Relaxed structures from a DFT study of a Ga dangling bond (backed by two As and one O) near the interface of Al2O3 on cation-terminated In0.5Ga0.5As(001)

They can include metastable forms and reference structures, such as a clean host or a free molecule. Learned potentials proposed many of the starting structures, and made any amorphous part.

A reaction's end (Al58As48Ga28H3In28O98, charge +1), relaxed in HSE06:
263
Lattice="11.849 0 0 0 11.7451 0 0.4268 0.5867 31.418" pbc="T T T"
In 6.515 5.637 0.027
In 0.499 0.1 0.075
Ga 9.089 3.13 0.08
O 7.883 10.587 0.125
Ga 2.669 3.302 0.236
In 11.42 6.611 0.276
In 6.151 0.049 0.462
Ga 2.931 9.162 0.848
Ga 8.976 9.27 0.845
As 4.405 4.726 1.526
As 7.66 1.804 1.662
As 10.271 4.701 1.656
As 1.698 1.666 1.835
As 1.554 7.467 1.826
As 7.543 7.459 1.758
As 10.567 10.768 1.883
As 4.449 10.617 2.013
In 0.065 3.22 3.119
In 5.949 3.262 3.083
Ga 9.043 0.364 3.222
Ga 3.121 6.081 3.183
Ga 8.908 6.067 3.244
In 6.021 8.958 3.294
In 0.104 9.113 3.319
Ga 3.033 0.343 3.397
As 1.706 4.633 4.635
As 7.658 10.538 4.63
As 4.49 1.796 4.724
As 10.338 1.836 4.717
As 7.543 4.625 4.7
As 4.359 7.585 4.737
As 10.325 7.569 4.68
As 1.705 10.545 4.798
In 6.063 0.244 6.132
In 0.123 6.126 6.116
Ga 8.985 9.073 6.132
In 11.915 0.311 6.162
Ga 3.063 3.217 6.156
Ga 8.95 3.225 6.186
In 6.002 6.134 6.169
Ga 3.053 9.078 6.23
As 1.693 1.754 7.634
As 4.413 4.673 7.647
As 10.358 4.686 7.623
As 7.605 7.626 7.622
As 10.337 10.547 7.617
As 4.451 10.556 7.644
As 7.614 1.724 7.65
As 1.673 7.595 7.652
Ga 3.062 0.278 9.083
Ga 8.987 0.258 9.098
In 6.017 3.207 9.098
In 11.94 3.212 9.102
Ga 3.056 6.137 9.096
Ga 8.995 6.162 9.067
In 6.019 9.077 9.115
In 11.919 9.08 9.089
As 7.629 4.7 10.548
As 1.669 10.556 10.546
As 4.422 1.745 10.572
As 10.359 1.723 10.579
As 1.675 4.704 10.575
As 4.434 7.577 10.58
As 10.353 7.596 10.583
As 7.623 10.537 10.584
In 6.054 0.303 12.021
Ga 3.048 3.232 11.997
Ga 9 3.237 11.997
Ga 3.015 9.048 11.965
Ga 8.971 9.044 12.032
In 11.949 0.261 12.061
In 6.065 6.147 12.064
In 11.958 6.16 12.08
As 4.406 10.514 13.363
As 1.662 1.822 13.486
As 7.64 1.816 13.49
As 4.44 4.665 13.496
As 10.373 4.653 13.542
As 10.337 10.491 13.503
As 7.66 7.585 13.592
As 1.678 7.657 13.562
Ga 3.081 0.279 14.748
Ga 8.986 0.279 14.872
Ga 3.071 6.132 14.933
In 6 9.151 14.886
In 5.97 3.174 14.996
In 11.963 3.258 15.079
Ga 9.084 6.105 15.06
In 11.817 8.999 15.072
As 1.614 10.713 16.216
As 4.503 1.475 16.345
As 7.468 10.763 16.318
As 4.509 7.589 16.378
As 10.46 1.556 16.493
As 7.636 4.588 16.55
As 1.793 4.715 16.49
As 10.413 7.449 16.707
Ga 2.906 9.073 17.431
Ga 8.775 9.117 17.518
Ga 3.083 2.922 17.648
Ga 8.623 2.587 17.655
In 6.375 6.486 17.842
In 0.508 0.455 18.085
O 1.542 8.016 18.166
In 0.565 6.19 18.315
In 6.024 12.075 18.281
O 7.391 8.175 18.405
O 1.63 2.145 18.599
O 7.829 1.5 18.897
O 4.347 3.344 18.957
O 2.812 10.04 19.103
O 8.762 10.181 19.127
H 9.351 5.835 19.514
O 3.368 6.025 19.531
O 4.336 0.703 19.609
Al 1.362 8.977 19.614
O 5.734 10.26 19.668
O 0.722 4.638 19.773
Al 4.577 4.844 19.814
O 6.063 5.845 19.804
Al 7.241 9.313 19.773
O 11.516 9.354 19.837
H 8.987 5.292 19.873
O 11.679 11.777 19.972
Al 1.173 2.975 20.089
Al 10.212 10.656 20.143
Al 4.042 10.793 20.17
O 11.848 6.99 20.473
Al 4.403 2.253 20.588
Al 8.037 1.49 20.748
O 11.474 2.519 20.802
O 6.307 2.217 20.878
Al 3.119 6.822 21.019
O 2.311 8.339 20.958
O 9.594 0.502 21.102
O 2.627 2.952 21.096
O 7.212 8.223 21.199
Al 0.482 5.534 21.261
Al 11.034 8.355 21.343
O 8.614 3.124 21.429
O 4.786 4.022 21.388
Al 6.22 6.726 21.377
O 9.61 9.543 21.407
Al 11.446 0.87 21.652
O 3.22 10.633 21.813
Al 10.327 3.301 21.947
Al 6.712 3.698 21.902
O 7.373 11.936 21.906
O 2.144 5.668 22
O 4.576 6.932 21.993
O 4.343 1.201 22.172
O 10.985 4.924 22.239
O 1.282 0.945 22.386
O 6.959 5.441 22.352
Al 3.087 4.092 22.456
O 9.928 7.397 22.462
Al 8.523 8.555 22.496
O 0.37 9.061 22.517
Al 2.185 9.261 22.481
Al 6.021 1.084 22.62
Al 9.01 11.492 22.801
Al 2.903 12.122 22.825
O 10.892 11.435 23.006
O 11.04 2.311 23.233
O 6.576 2.688 23.337
Al 10.304 6.048 23.504
O 1.627 3.755 23.614
O 2.908 8.106 23.635
O 4.185 4.762 23.701
O 8.574 9.964 23.659
Al 1.077 2.066 23.799
Al 3.828 6.567 23.823
O 7.631 7.686 23.825
Al 11.834 10.228 23.814
O 8.878 1.166 23.936
Al 7.306 5.986 24.044
O 1.817 10.335 24.065
O 8.977 5.176 24.236
O 6.215 0.461 24.375
O 2.827 1.299 24.359
O 11.782 6.369 24.442
Al 7.376 1.775 24.592
Al 1.207 5.117 24.737
O 5.305 6.815 24.743
Al 10.334 1.687 24.913
Al 8.199 8.942 25.093
Al 2.426 8.984 25.098
O 12.113 1.457 25.23
O 6.823 4.786 25.24
O 11.049 9.561 25.232
Al 5.062 4.671 25.252
O 2.655 5.946 25.251
O 6.381 9.551 25.394
O 9.502 7.563 25.541
Al 8.562 4.147 25.718
Al 11.429 7.777 25.71
O 10.269 3.368 25.783
Al 3.722 1.478 25.891
Al 5.421 8.167 25.903
Al 6.113 11.233 25.864
O 7.871 2.522 26.045
O 4.646 3.043 25.966
O 1.27 8.32 26.212
O 3.752 8.765 26.212
O 9.771 0.507 26.277
O 1.057 4.313 26.313
O 4.61 11.824 26.535
O 8.621 9.703 26.682
Al 10.311 10.513 26.696
Al 0.764 1.056 26.838
O 4.548 5.37 26.907
Al 2.641 5.112 27.026
O 2.417 1.493 27.121
Al 11.444 3.671 27.098
O 11.16 6.576 27.054
Al 9.397 6.662 27.054
O 6.595 7.478 27.084
O 12.118 11.184 27.058
O 6.978 12.062 27.212
O 8.735 5.058 27.253
Al 8.486 1.298 27.379
Al 2.627 8.101 27.595
Al 4.871 3.676 27.738
O 11.573 2.072 27.87
O 1.941 6.462 27.981
Al 7.655 8.848 28.028
Al 5.617 6.343 28.13
O 3.121 3.816 28.208
O 10.848 9.459 28.203
Al 12.131 6.212 28.45
O 4.19 7.571 28.399
O 6.084 9.711 28.436
Al 5.443 12.127 28.358
O 4.93 2.105 28.468
O 8.761 2.689 28.523
O 6.271 4.632 28.476
O 8.884 7.477 28.462
Al 0.395 10.412 28.607
Al 8.01 4.239 28.723
O 11.773 4.5 28.688
O 1.99 9.534 28.678
Al 3.101 1.96 28.757
O 9.266 12.08 28.835
O 3.74 11.909 29.137
Al 10.629 1.378 29.241
Al 5.217 8.571 29.422
Al 10.012 8.484 29.452
O 8.468 9.523 29.498
O 11.462 7.195 29.68
O 11.796 11.757 29.723
O 6.193 7.117 29.754
Al 3.053 10.481 29.754
Al 8.094 11.174 29.781
O 6.537 12.038 29.837
O 1.734 2.127 29.914
Al 0.652 3.532 30.021
O 8.317 4.757 30.443
O 10.899 2.674 30.556
O 4.2 9.383 30.575
H 4.144 3.245 30.685
O 1.499 4.636 31.074
O 10.451 8.796 31.18
O 2.171 10.782 31.241
